Relaxed crystal structures

Cu2SiTe3 (C2221), relaxed in r2SCAN:
{"group": "C222_1", "cell": {"a": 17.653, "b": 5.963, "c": 5.924}, "sites": [["Si", "4a", 0.9132, 0, 0], ["Cu", "4a", 0.2461, 0, 0], ["Cu", "4a", 0.5856, 0, 0], ["Te", "4b", 0, 0.2542, 0.25], ["Te", "8c", 0.8321, 0.7472, 0.2426]]}

Cu2SiTe3 (C2), relaxed in r2SCAN:
{"group": "C2", "cell": {"a": 13.237, "b": 5.93, "c": 8.374, "beta": 108.36}, "sites": [["Cu", "2a", 0, -0.0237, 0], ["Cu", "2b", 0, 0, 0.5], ["Si", "4c", 0.3363, -0.0075, 0.1721], ["Cu", "4c", 0.3342, -0.0043, 0.6674], ["Te", "4c", 0.1632, 0.2381, 0.0861], ["Te", "4c", 0.3296, 0.7466, 0.4154], ["Te", "4c", 0.4996, 0.2398, 0.2516]]}

Cu2SiTe3 (C222), relaxed in r2SCAN:
{"group": "C222", "cell": {"a": 17.77, "b": 5.909, "c": 5.932}, "sites": [["Cu", "2a", 0, 0, 0], ["Cu", "2c", 0.5, 0, 0.5], ["Si", "4e", 0.3386, 0, 0], ["Cu", "4f", 0.1671, 0, 0.5], ["Te", "4k", 0.25, 0.25, 0.7478], ["Te", "8l", 0.0828, 0.2489, 0.2557]]}

CuSi2P3 (Cmc21), relaxed in r2SCAN:
{"group": "Cmc2_1", "cell": {"a": 3.668, "b": 19.18, "c": 6.085}, "sites": [["Cu", "4a", 0, 0.1111, 0], ["Si", "4a", 0, 0.4487, 0.0067], ["Si", "4a", 0, 0.7811, -0.008], ["P", "4a", 0, 0.1089, 0.3682], ["P", "4a", 0, 0.4442, 0.3718], ["P", "4a", 0, 0.7785, 0.3715]]}

CuSi4P3 (Pmm2), relaxed in r2SCAN:
{"group": "Pmm2", "cell": {"a": 7.438, "b": 3.726, "c": 5.319}, "sites": [["Cu", "1a", 0, 0, 0], ["Si", "1c", 0.5, 0, 0.9611], ["Si", "2f", 0.2421, 0.5, 0.4834], ["Si", "1d", 0.5, 0.5, 0.2241], ["P", "1b", 0, 0.5, 0.2402], ["P", "2e", 0.2408, 0, 0.7403]]}

CuSi4P3 (Cm), relaxed in r2SCAN:
{"group": "Cm", "cell": {"a": 12.4, "b": 3.72, "c": 6.477, "beta": 99.74}, "sites": [["Cu", "2a", 0, 0, 0], ["Si", "2a", 0.2485, 0, 0.7466], ["Si", "2a", 0.514, 0, 0.4878], ["Si", "2a", 0.7455, 0, 0.2423], ["Si", "2a", 0.3208, 0, 0.4318], ["P", "2a", 0.5634, 0, 0.1765], ["P", "2a", 0.0638, 0, 0.6936], ["P", "2a", 0.8146, 0, 0.9369]]}

CuSi4P3 (Amm2), relaxed in r2SCAN:
{"group": "Amm2", "cell": {"a": 3.726, "b": 7.454, "c": 10.608}, "sites": [["Cu", "2a", 0, 0, 0], ["Si", "2a", 0, 0, 0.4879], ["Si", "4e", 0.5, 0.2341, 0.2452], ["Si", "2b", 0.5, 0, 0.6214], ["P", "2b", 0.5, 0, 0.1175], ["P", "4d", 0, 0.2428, 0.8738]]}

CuSi2P3 (Imm2), relaxed in HSE06:
{"group": "Imm2", "cell": {"a": 11.054, "b": 3.674, "c": 5.304}, "sites": [["Cu", "2a", 0, 0, 0], ["Si", "4c", 0.3367, 0, 0.9915], ["P", "2b", 0, 0.5, 0.2538], ["P", "4c", 0.1681, 0, 0.749]]}

CuSi2P3 (P31), relaxed in r2SCAN:
{"group": "P3_1", "cell": {"a": 6.393, "c": 9.061}, "sites": [["Cu", "3a", 0.2226, 0.1133, 0], ["Si", "3a", 0.5601, 0.7747, -0.0011], ["Si", "3a", 0.8862, 0.46, -0.0002], ["P", "3a", 0.2167, 0.1058, 0.2476], ["P", "3a", 0.5543, 0.7737, 0.2522], ["P", "3a", 0.8874, 0.4417, 0.2533]]}
